Relaxed structures from a DFT study of interstitial H near the interface of amorphous Al2O3 on amorphous InGaZnO4

They can include metastable forms and reference structures, such as a clean host or a free molecule. Learned potentials proposed many of the starting structures, and made any amorphous part.

A periodic cell (Al52Ga20HIn20O158Zn20, net moment 1 μB), relaxed in r2SCAN:
271
Lattice="11 0 0 0 11 0 0 0 25.6374" pbc="T T T"
O 7.582 9.49 0.2
O 0.291 9.919 0.213
Ga 8.277 3.776 0.333
In 2.557 3.955 0.512
O 5.67 7.17 0.597
Zn 7.012 0.273 0.737
Zn 3.565 0.546 0.715
Ga 5.68 5.299 1.084
O 8.944 5.355 1.088
In 3.558 7.514 1.103
O 1.377 7.726 1.135
In 9.418 9.094 1.054
O 5.866 3.237 1.171
In 10.939 6.146 1.201
O 3.828 5.388 1.318
O 3.088 2.214 1.647
O 9.084 2.677 1.595
O 3.34 9.804 1.588
O 0.405 0.966 1.727
Zn 10.988 2.89 1.653
Zn 1.461 9.652 1.846
O 0.933 4.473 2.175
O 5.81 0.301 2.339
O 8.768 10.64 2.406
O 9.639 7.556 2.534
Ga 5.788 2.131 2.58
O 6.384 5.566 2.852
Zn 8.432 5.836 2.967
Ga 10.349 0.308 3.075
O 4.292 7.698 3.092
Ga 2.837 2.041 3.449
Zn 8.856 2.892 3.511
O 0.38 9.737 3.485
In 4.261 9.881 3.497
O 1.044 6.723 3.689
O 7.163 2.103 3.808
O 4.588 2.7 3.892
Zn 4.981 4.715 3.984
Ga 1.325 4.881 3.981
Ga 10.727 7.987 3.981
O 2.892 0.366 4.14
In 7.366 10.937 4.128
O 9.372 4.572 4.236
O 1.604 3.015 4.346
Zn 2.865 7.126 4.291
In 6.032 7.332 4.305
O 10.094 1.481 4.46
O 6.022 9.397 4.454
O 3.194 5.197 4.572
O 7.938 6.899 4.983
Zn 1.587 10.204 5.034
O 2.95 8.85 5.126
O 8.775 10.065 5.436
Ga 5.709 2.446 5.507
O 6.176 4.249 5.519
Zn 0.126 2.967 5.664
O 10.663 8.143 5.78
O 6.564 0.902 5.926
O 0.847 4.93 5.905
In 8.298 4.992 5.957
O 5.046 6.839 6.126
In 2.788 4.098 6.42
In 9.765 0.556 6.457
O 4.134 2.369 6.591
In 8.659 8.253 6.58
O 0.827 10.775 6.73
Zn 0.283 6.552 6.758
In 3.871 8.315 6.942
O 9.713 2.649 7.002
Zn 2.727 0.955 7.099
O 1.494 2.55 7.173
O 4.131 10.424 7.321
Zn 5.661 5.413 7.358
O 9.395 6.321 7.389
O 1.746 7.698 7.615
In 6.335 10.841 7.664
O 7.416 4.44 7.782
O 7.025 8.836 7.786
Ga 0.81 9.311 7.886
O 8.426 0.424 8.113
O 4.016 4.542 8.067
In 8.08 2.559 8.478
Ga 4.413 2.727 8.544
O 6.07 1.876 8.628
O 10.113 9.061 8.62
In 0.246 3.071 8.791
Zn 8.509 5.534 9.012
O 3.31 1.205 9.131
O 4.189 8.346 9.058
Ga 3.858 10.247 9.229
O 5.954 6.133 9.26
O 1.941 9.79 9.35
O 10.912 1.166 9.595
O 9.425 3.826 9.614
Zn 2.265 7.638 9.582
In 6.312 8.171 9.647
O 5.663 10.414 9.86
O 1.747 3.888 9.972
In 9.339 10.906 9.955
Zn 1.614 0.542 10.114
Ga 10 7.896 10.118
O 8.329 7.072 10.232
Ga 4.704 5.285 10.289
O 4.593 3.41 10.38
O 0.515 6.938 10.377
Zn 6.101 1.313 10.552
O 8.056 1.501 10.573
O 3.217 6.411 10.754
Ga 2.923 2.979 11.151
O 9.777 9.359 11.298
In 1.299 5.344 11.545
In 9.206 2.864 11.631
O 2.219 1.386 11.71
O 3.406 9.356 11.823
Zn 7.527 6.257 11.929
O 5.449 5.918 11.996
Ga 4.244 7.502 11.968
O 5.916 8.475 11.978
O 10.978 3.719 12.127
O 5.261 1.224 12.267
Zn 5.06 10.324 12.309
O 8.141 4.522 12.389
O 2.877 4.201 12.505
O 10.176 1.136 12.744
Ga 0.997 1.296 13.056
Ga 9.819 8.875 13.069
O 8.318 7.699 13.236
Ga 2.321 9.13 13.313
Zn 4.391 4.865 13.387
O 0.591 8.261 13.405
O 3.29 7.365 13.517
Ga 5.967 2.037 13.712
O 0.726 5.57 13.654
O 7.824 2.201 13.818
Ga 6.707 8.415 13.763
Al 0.049 3.993 13.862
O 1.529 10.757 13.921
O 5.902 3.843 14.037
Al 7.798 4.064 14.055
O 6.271 10.164 14.081
O 1.016 2.601 14.341
O 9.513 9.905 14.546
Al 0.719 6.965 14.626
In 9.357 1.03 14.699
O 9.534 3.95 14.799
O 7.476 5.557 15.066
O 3.12 9.232 15.133
O 4.141 5.681 15.333
Al 3.67 7.502 15.326
O 5.755 7.612 15.257
O 5.356 1.433 15.405
O 10.248 7.231 15.547
Al 1.929 10.424 15.649
Al 6.216 10.905 15.667
Al 5.829 5.65 15.823
O 2.005 6.765 15.775
O 3.086 3.373 15.878
Al 8.707 6.472 15.997
Al 9.849 8.955 16.006
Al 1.407 2.515 16.104
Al 2.513 5.043 16.117
O 7.877 0.273 16.181
O 2.219 0.974 16.331
O 10.494 1.871 16.388
Al 4.611 2.721 16.444
O 0.728 4.252 16.393
O 8.224 8.21 16.375
O 0.459 9.658 16.401
Al 9.887 3.63 16.621
O 5.738 4.069 16.805
Al 6.538 8.183 16.944
O 5.602 9.791 16.899
O 8.146 2.912 17.025
O 8.98 5.196 17.208
O 3.995 7.66 17.306
O 6.639 6.344 17.385
Al 8.148 1.282 17.562
Al 7.311 4.363 17.572
O 2.738 10.145 17.752
O 4.296 1.836 17.944
O 2.621 5.209 17.89
Al 4.205 9.297 17.863
O 1.54 2.524 18.119
Al 0.981 9.56 18.118
Al 2.61 1.004 18.172
Al 2.764 6.875 18.355
O 10.281 3.472 18.509
Al 1.146 4.315 18.497
O 6.722 0.981 18.64
O 1.383 7.921 18.572
O 10.199 9.073 18.617
O 6.766 8.438 18.736
O 9.353 0.82 18.758
Al 10.921 1.806 18.752
O 0.862 0.187 18.874
O 0.118 5.732 18.876
Al 9.472 5.015 19.221
Al 7.21 6.71 19.151
O 7.469 4.677 19.316
Al 10.691 7.409 19.289
H 7.255 0.888 19.444
O 8.937 6.796 19.384
Al 5.042 1.544 19.53
O 4.541 9.247 19.667
Al 9.479 10.29 19.666
O 3.312 0.853 19.946
O 3.447 6.723 19.991
Al 6.331 9.683 19.961
O 1.839 4.231 20.304
O 5.944 6.336 20.346
O 0.422 1.893 20.52
O 5.937 2.772 20.532
O 7.954 10.173 20.488
O 5.622 0.271 20.734
Al 0.958 0.176 20.758
Al 6.138 4.588 20.803
Al 4.811 7.645 20.832
O 2.014 9.708 20.833
O 9.777 4.672 20.954
Al 2.911 5.426 21.044
O 0.092 7.45 21.016
Al 3.704 10.378 20.963
O 10.396 10.396 21.125
Al 1.296 3.02 21.475
O 6.242 8.684 21.501
O 4.35 4.548 21.625
Al 0.055 5.761 21.823
Al 1.635 8.145 21.788
Al 6.589 1.641 21.878
O 3.611 8.311 22.026
O 1.834 6.274 22.16
Al 7.612 9.612 22.174
O 8.255 2.322 22.27
O 7.178 4.841 22.3
Al 8.864 4.206 22.403
O 2.683 2.458 22.499
O 1.033 0.413 22.559
O 0.466 4.001 22.653
O 3.899 10.954 22.73
Al 4.127 3.373 22.934
Al 10.613 10.238 22.911
O 6.923 0.078 22.971
O 9.063 9.079 23.016
O 5.588 2.388 23.148
O 9.765 5.935 23.084
Al 2.492 0.861 23.314
O 0.752 8.828 23.281
O 5.029 6.46 23.459
Al 6.567 5.767 23.698
Al 4.136 7.911 23.653
Al 9.275 7.451 23.781
Al 5.33 10.827 23.788
Al 8.75 1.771 23.904
O 10.012 0.546 24.188
O 9.323 3.559 24.2
O 7.566 7.173 24.182
Al 0.109 3.956 24.346
O 5.35 9.12 24.258
O 4.052 3.495 24.694
O 2.82 8.024 24.77
O 2.179 0.551 24.974
Al 5.709 2.648 25.035
Al 1.039 8.379 25.025
O 6.677 4.612 25.075
O 5.197 0.821 25.248
O 7.509 1.955 25.174
O 0.985 5.178 25.224
O 10.259 7.661 25.237
Al 6.562 8.232 25.21
O 0.595 2.588 25.339
Al 0.469 0.753 25.51

A periodic cell (Al52Ga20HIn20O158Zn20, net moment 1 μB), relaxed in r2SCAN:
271
Lattice="11 0 0 0 11 0 0 0 25.6374" pbc="T T T"
O 7.577 9.482 0.216
O 0.283 9.912 0.222
Ga 8.29 3.763 0.318
In 2.56 3.952 0.5
O 5.676 7.17 0.611
Zn 6.984 0.262 0.728
Zn 3.557 0.547 0.7
Ga 5.681 5.294 1.078
O 8.946 5.351 1.073
In 3.562 7.514 1.099
O 1.383 7.72 1.134
In 9.415 9.093 1.055
O 5.843 3.236 1.17
In 10.939 6.144 1.179
O 3.828 5.385 1.315
O 3.081 2.213 1.647
O 9.088 2.682 1.603
O 3.332 9.815 1.597
O 0.395 0.968 1.734
Zn 10.993 2.896 1.66
Zn 1.454 9.647 1.848
O 0.932 4.489 2.172
O 5.804 0.305 2.351
O 8.759 10.635 2.416
O 9.638 7.552 2.533
Ga 5.773 2.137 2.58
O 6.384 5.57 2.848
Zn 8.43 5.836 2.944
Ga 10.336 0.311 3.076
O 4.279 7.706 3.095
Ga 2.825 2.049 3.448
Zn 8.845 2.903 3.51
O 0.374 9.743 3.489
In 4.244 9.894 3.503
O 1.044 6.738 3.712
O 7.147 2.121 3.814
O 4.576 2.712 3.895
Zn 4.968 4.726 3.967
Ga 1.322 4.895 3.979
Ga 10.718 7.994 3.983
In 7.346 10.948 4.125
O 2.885 0.386 4.167
O 9.367 4.585 4.231
O 1.587 3.028 4.332
Zn 2.864 7.14 4.309
In 6.023 7.344 4.291
O 10.082 1.491 4.458
O 6.004 9.409 4.464
O 3.19 5.206 4.58
O 7.924 6.92 4.984
Zn 1.571 10.216 5.041
O 2.941 8.868 5.138
O 8.753 10.078 5.434
Ga 5.709 2.471 5.503
O 6.166 4.279 5.513
Zn 0.127 2.975 5.654
O 10.648 8.166 5.785
O 6.559 0.927 5.934
O 0.845 4.943 5.917
In 8.296 5.015 5.947
O 5.029 6.866 6.116
In 9.746 0.571 6.442
In 2.789 4.13 6.436
O 4.142 2.411 6.607
In 8.635 8.271 6.574
O 0.801 10.793 6.735
Zn 0.274 6.572 6.752
O 9.725 2.66 7.005
In 3.875 8.347 6.95
Zn 2.738 0.979 7.084
O 1.502 2.559 7.16
Zn 5.668 5.437 7.327
O 4.121 10.459 7.326
O 9.384 6.347 7.381
O 1.734 7.722 7.621
In 6.325 10.878 7.68
O 7.419 4.456 7.769
O 7.019 8.876 7.8
Ga 0.793 9.329 7.888
O 8.423 0.455 8.112
O 4.024 4.582 8.091
In 8.079 2.584 8.477
O 6.068 1.913 8.649
Ga 4.407 2.749 8.56
O 10.106 9.095 8.657
In 0.243 3.09 8.764
Zn 8.497 5.569 9.002
O 3.287 1.239 9.139
O 4.183 8.386 9.07
O 5.963 6.176 9.214
Ga 3.845 10.288 9.235
O 1.928 9.822 9.35
O 9.43 3.859 9.596
Zn 2.252 7.67 9.579
O 10.869 1.243 9.701
In 6.313 8.207 9.661
O 1.73 3.926 9.948
O 5.643 10.468 9.869
In 9.324 10.91 9.947
Zn 1.583 0.56 10.12
Ga 4.68 5.317 10.199
O 8.332 7.1 10.236
Ga 9.994 7.939 10.167
O 4.558 3.443 10.39
O 0.513 6.984 10.406
Zn 6.095 1.353 10.578
O 8.053 1.511 10.586
O 3.209 6.43 10.73
Ga 2.876 2.993 11.137
O 9.814 9.411 11.344
In 1.276 5.38 11.542
In 9.281 2.85 11.573
O 2.19 1.395 11.721
O 5.459 5.955 11.922
Zn 7.542 6.259 11.92
Ga 4.247 7.554 11.919
O 5.908 8.523 11.939
O 3.389 9.379 11.854
O 0.034 3.694 12.118
O 5.253 1.312 12.298
O 8.206 4.513 12.339
Zn 5.034 10.388 12.347
O 2.803 4.199 12.509
O 10.137 1.173 12.848
Ga 0.982 1.258 13.084
Ga 9.804 8.93 13.127
O 8.319 7.744 13.192
Zn 4.292 5.001 13.265
Ga 2.289 9.079 13.329
O 3.306 7.307 13.471
O 0.543 8.248 13.51
Ga 5.919 2.177 13.737
O 0.672 5.585 13.669
Ga 6.704 8.427 13.732
Al 0.121 3.958 13.846
O 7.757 2.279 13.94
O 1.527 10.726 13.932
O 5.885 4.038 14.023
Al 7.94 4.098 14.012
O 6.287 10.188 14.035
O 1.065 2.568 14.365
O 9.486 9.921 14.643
Al 0.646 6.931 14.723
In 9.306 1.059 14.801
O 9.612 3.863 14.802
O 7.59 5.578 14.975
O 5.759 7.52 15.149
O 3.132 9.19 15.096
O 4.125 5.654 15.3
Al 3.706 7.471 15.294
O 5.286 1.45 15.359
Al 5.861 5.393 15.438
Al 6.167 10.918 15.622
O 10.201 7.151 15.723
Al 1.959 10.385 15.659
O 2.023 6.758 15.778
O 3.127 3.369 15.893
Al 1.505 2.51 16.107
Al 2.559 5.047 16.123
Al 9.841 8.918 16.087
O 7.761 0.439 16.23
Al 8.58 6.463 16.173
O 2.245 0.947 16.334
O 0.805 4.267 16.344
O 8.168 8.249 16.376
O 0.49 9.612 16.395
O 10.461 1.907 16.471
Al 4.617 2.687 16.478
Al 10.109 3.699 16.599
O 5.809 4.024 16.663
O 5.55 9.703 16.73
Al 6.457 8.107 16.89
O 8.879 4.922 17.142
O 6.809 6.297 17.34
O 4.073 7.639 17.307
Al 7.186 4.422 17.671
O 2.77 10.113 17.723
Al 7.803 0.932 17.892
O 2.668 5.189 17.903
Al 4.263 9.3 17.87
O 4.31 1.866 17.986
O 1.555 2.517 18.093
O 7.52 2.664 18.085
Al 1.024 9.527 18.106
Al 2.627 0.982 18.19
Al 2.833 6.863 18.35
O 10.272 3.437 18.493
Al 10.865 1.743 18.647
Al 1.229 4.28 18.569
O 1.427 7.881 18.552
O 10.233 9.027 18.58
O 6.388 0.302 18.701
O 9.315 0.691 18.744
O 6.7 8.422 18.699
O 0.878 0.167 18.832
O 0.131 5.671 18.817
H 7.343 2.738 19.051
Al 9.486 4.971 19.222
Al 7.23 6.76 19.175
O 8.986 6.773 19.24
Al 10.747 7.361 19.239
O 7.46 4.786 19.393
Al 5.096 1.401 19.538
O 4.546 9.287 19.677
Al 9.496 10.2 19.686
O 3.33 0.807 19.941
Al 6.365 9.848 19.861
O 3.474 6.723 19.997
O 1.867 4.222 20.331
O 6.062 2.741 20.433
O 5.953 6.371 20.373
O 0.424 1.88 20.454
O 8.001 10.081 20.526
Al 0.97 0.17 20.732
Al 6.151 4.609 20.824
Al 4.845 7.718 20.796
O 2.021 9.701 20.834
O 5.575 0.308 20.956
O 9.778 4.677 20.952
O 0.121 7.405 20.977
Al 3.724 10.363 21.017
Al 2.95 5.431 21.062
O 10.441 10.345 21.112
Al 1.284 2.979 21.467
O 6.216 8.732 21.489
O 4.385 4.507 21.606
Al 0.073 5.745 21.835
Al 1.649 8.138 21.778
Al 6.611 1.611 21.86
O 3.615 8.309 22.02
O 1.851 6.259 22.172
Al 7.598 9.588 22.181
O 8.271 2.318 22.261
O 7.19 4.837 22.317
Al 8.872 4.183 22.41
O 1.014 0.438 22.542
O 2.682 2.442 22.492
O 0.452 3.97 22.642
O 3.854 10.914 22.799
Al 4.136 3.341 22.924
Al 10.614 10.224 22.9
O 7.002 0.079 23.043
O 9.071 9.059 23.018
O 5.607 2.379 23.129
O 9.784 5.926 23.089
Al 2.468 0.853 23.328
O 0.761 8.821 23.274
O 5.017 6.441 23.493
Al 4.145 7.913 23.645
Al 6.564 5.76 23.709
Al 9.279 7.441 23.785
Al 5.349 10.828 23.773
Al 8.716 1.721 23.891
O 10.008 0.53 24.192
O 9.317 3.539 24.201
O 7.57 7.161 24.19
Al 0.102 3.939 24.341
O 5.366 9.116 24.253
O 4.053 3.474 24.682
O 2.829 8.033 24.77
O 2.151 0.548 24.987
Al 5.713 2.645 25.032
Al 1.046 8.38 25.022
O 6.676 4.603 25.082
O 5.201 0.816 25.246
O 7.506 1.958 25.187
O 0.988 5.165 25.208
O 10.267 7.655 25.238
Al 6.565 8.226 25.212
O 0.586 2.583 25.348
Al 0.446 0.75 25.517

A periodic cell (Al52Ga20HIn20O158Zn20, charge -1), relaxed in r2SCAN:
271
Lattice="11 0 0 0 11 0 0 0 25.6374" pbc="T T T"
O 7.583 9.493 0.207
O 0.286 9.925 0.21
Ga 8.282 3.771 0.318
In 2.552 3.965 0.503
O 5.665 7.179 0.589
Zn 3.563 0.558 0.721
Zn 7.021 0.273 0.776
Ga 5.677 5.306 1.076
O 8.935 5.365 1.056
In 3.558 7.532 1.104
O 1.381 7.732 1.126
In 9.417 9.105 1.059
O 5.849 3.251 1.172
In 10.932 6.157 1.188
O 3.823 5.401 1.302
O 3.077 2.23 1.65
O 9.087 2.697 1.601
O 3.325 9.821 1.598
O 0.383 0.976 1.73
Zn 10.991 2.908 1.671
Zn 1.446 9.659 1.853
O 0.932 4.504 2.164
O 5.788 0.323 2.356
O 8.732 10.668 2.388
O 9.628 7.562 2.53
Ga 5.76 2.155 2.587
O 6.376 5.583 2.839
Zn 8.416 5.851 2.939
Ga 10.314 0.326 3.071
O 4.27 7.716 3.098
Ga 2.811 2.069 3.453
Zn 8.837 2.921 3.512
O 0.35 9.755 3.481
In 4.23 9.906 3.514
O 1.035 6.757 3.699
O 7.139 2.141 3.811
O 4.56 2.733 3.896
Zn 4.958 4.75 3.971
Ga 1.309 4.914 3.978
Ga 10.701 8.003 3.992
In 7.328 10.97 4.136
O 2.863 0.399 4.156
O 9.366 4.609 4.218
O 1.559 3.044 4.319
Zn 2.853 7.158 4.321
In 6.016 7.36 4.306
O 10.066 1.508 4.448
O 5.992 9.424 4.468
O 3.175 5.223 4.58
O 7.922 6.937 4.987
Zn 1.551 10.229 5.04
O 2.931 8.889 5.144
O 8.747 10.093 5.422
Ga 5.684 2.495 5.51
O 6.152 4.299 5.512
Zn 0.109 3.002 5.652
O 10.646 8.187 5.792
O 6.514 0.938 5.925
O 0.83 4.969 5.91
In 8.297 5.029 5.946
O 5.011 6.884 6.125
In 9.738 0.591 6.437
In 2.77 4.17 6.453
O 4.109 2.438 6.607
In 8.623 8.293 6.584
O 0.8 10.818 6.742
Zn 0.263 6.591 6.769
O 9.7 2.689 6.994
In 3.864 8.371 6.966
Zn 2.7 0.999 7.092
O 1.478 2.59 7.159
Zn 5.66 5.46 7.331
O 9.374 6.365 7.386
O 4.102 10.487 7.355
O 1.73 7.737 7.631
In 6.294 10.906 7.687
O 7.4 4.476 7.767
O 6.996 8.91 7.815
Ga 0.778 9.342 7.885
O 8.397 0.48 8.098
O 4.016 4.602 8.115
In 8.056 2.603 8.467
O 6.04 1.923 8.637
Ga 4.378 2.76 8.554
O 10.086 9.102 8.649
In 0.222 3.11 8.763
Zn 8.481 5.585 8.998
O 4.17 8.414 9.091
O 3.237 1.277 9.152
O 5.955 6.192 9.225
Ga 3.811 10.317 9.263
O 1.899 9.845 9.362
O 9.408 3.879 9.591
Zn 2.245 7.695 9.593
In 6.306 8.223 9.673
O 10.805 1.286 9.751
O 1.732 3.921 9.947
In 9.269 10.908 9.938
O 5.569 10.521 9.969
Zn 1.519 0.576 10.125
Ga 4.671 5.316 10.191
Ga 9.988 7.942 10.158
O 8.329 7.098 10.253
O 4.565 3.434 10.396
O 0.514 6.996 10.415
Zn 6.052 1.439 10.595
O 8.013 1.53 10.592
O 3.203 6.432 10.735
Ga 2.873 2.974 11.13
O 9.817 9.413 11.342
In 9.283 2.85 11.543
In 1.291 5.383 11.529
O 2.164 1.387 11.731
O 5.449 5.941 11.931
Zn 7.531 6.237 11.914
Ga 4.233 7.549 11.929
O 5.898 8.506 11.946
O 3.374 9.375 11.864
O 0.016 3.727 12.096
Zn 5.057 10.395 12.247
O 5.229 1.334 12.334
O 8.177 4.483 12.355
O 2.804 4.186 12.502
O 10.132 1.216 12.886
Ga 0.977 1.268 13.111
Ga 9.799 8.903 13.107
O 8.308 7.723 13.209
Zn 4.301 4.973 13.257
Ga 2.295 9.102 13.349
O 3.305 7.319 13.491
O 0.553 8.255 13.513
O 0.705 5.576 13.684
Ga 6.688 8.423 13.727
Ga 5.903 2.159 13.783
Al 0.107 3.966 13.817
O 7.736 2.272 14.025
Al 7.929 4.082 14.031
O 6.276 10.185 14.023
O 1.519 10.743 13.976
O 5.86 4.018 14.068
O 1.073 2.608 14.369
O 9.492 9.912 14.612
Al 0.664 6.935 14.715
In 9.29 1.041 14.822
O 9.618 3.899 14.804
O 7.563 5.553 15
O 3.109 9.19 15.133
O 5.748 7.526 15.164
O 4.115 5.647 15.31
Al 3.709 7.472 15.3
O 5.282 1.43 15.415
Al 5.839 5.359 15.477
Al 6.165 10.888 15.617
O 10.203 7.156 15.69
Al 1.936 10.385 15.702
O 2.021 6.757 15.795
O 3.092 3.358 15.928
Al 9.826 8.915 16.046
Al 1.446 2.507 16.125
Al 2.556 5.048 16.124
Al 8.589 6.461 16.147
O 7.777 0.315 16.235
O 2.205 0.953 16.388
O 10.501 1.928 16.447
O 0.796 4.275 16.446
O 8.169 8.232 16.382
O 0.454 9.613 16.433
Al 4.578 2.669 16.512
Al 10.082 3.716 16.59
O 5.762 4.007 16.729
O 5.542 9.697 16.744
Al 6.449 8.095 16.896
O 8.905 4.984 17.153
O 4.084 7.645 17.321
O 6.783 6.284 17.357
O 7.791 2.673 17.733
Al 7.194 4.392 17.665
O 2.741 10.096 17.746
Al 7.782 0.918 17.868
O 2.735 5.205 17.907
Al 4.252 9.309 17.873
O 4.255 1.869 18.029
Al 0.999 9.501 18.146
Al 2.591 0.975 18.232
O 1.495 2.537 18.16
H 8.665 2.848 18.241
Al 2.866 6.875 18.37
O 10.025 3.331 18.522
O 1.413 7.832 18.545
Al 1.346 4.311 18.582
O 6.365 0.345 18.696
O 9.301 0.668 18.733
Al 10.849 1.735 18.7
O 6.721 8.426 18.704
O 10.25 8.998 18.659
O 0.863 0.166 18.856
O 0.126 5.579 18.857
Al 7.233 6.749 19.162
Al 9.457 4.946 19.27
O 8.989 6.744 19.28
Al 10.749 7.311 19.256
O 7.473 4.725 19.385
Al 5.073 1.412 19.57
O 4.551 9.282 19.673
Al 9.491 10.196 19.706
Al 6.36 9.861 19.857
O 3.298 0.781 19.981
O 3.48 6.732 20.025
O 1.922 4.224 20.347
O 5.96 6.346 20.351
O 0.418 1.889 20.491
O 5.98 2.74 20.473
O 7.99 10.101 20.532
Al 0.975 0.171 20.755
Al 6.153 4.578 20.807
Al 4.873 7.706 20.809
O 1.993 9.674 20.819
O 5.572 0.288 20.959
O 9.786 4.654 20.991
O 0.125 7.37 20.988
Al 3.71 10.315 21.044
Al 2.972 5.446 21.108
O 10.428 10.375 21.134
Al 1.309 2.988 21.479
O 6.234 8.717 21.485
O 4.394 4.522 21.643
Al 6.597 1.615 21.85
Al 1.636 8.133 21.786
Al 0.08 5.733 21.872
O 3.632 8.363 22.008
O 1.868 6.279 22.201
Al 7.596 9.594 22.185
O 8.253 2.321 22.257
O 7.179 4.84 22.31
Al 8.844 4.169 22.421
O 2.696 2.434 22.495
O 1.034 0.419 22.557
O 0.506 3.995 22.657
O 3.861 10.915 22.815
Al 4.146 3.332 22.932
Al 10.611 10.229 22.916
O 7.012 0.088 23.046
O 9.07 9.059 23.018
O 5.604 2.355 23.147
O 9.787 5.927 23.112
Al 2.48 0.856 23.344
O 0.752 8.818 23.273
O 5.019 6.485 23.442
Al 4.149 7.954 23.642
Al 6.549 5.774 23.696
Al 9.275 7.445 23.794
Al 5.36 10.857 23.789
Al 8.7 1.714 23.886
O 10.005 0.538 24.185
O 9.318 3.536 24.182
O 7.564 7.168 24.184
Al 0.096 3.953 24.345
O 5.377 9.139 24.252
O 4.052 3.481 24.685
O 2.831 8.056 24.762
O 2.157 0.57 25.001
Al 5.711 2.648 25.045
Al 1.045 8.389 25.024
O 6.662 4.612 25.065
O 7.508 1.969 25.192
O 0.979 5.182 25.209
O 10.264 7.668 25.241
Al 6.568 8.24 25.21
O 5.204 0.828 25.267
O 0.579 2.596 25.347
Al 0.448 0.764 25.522
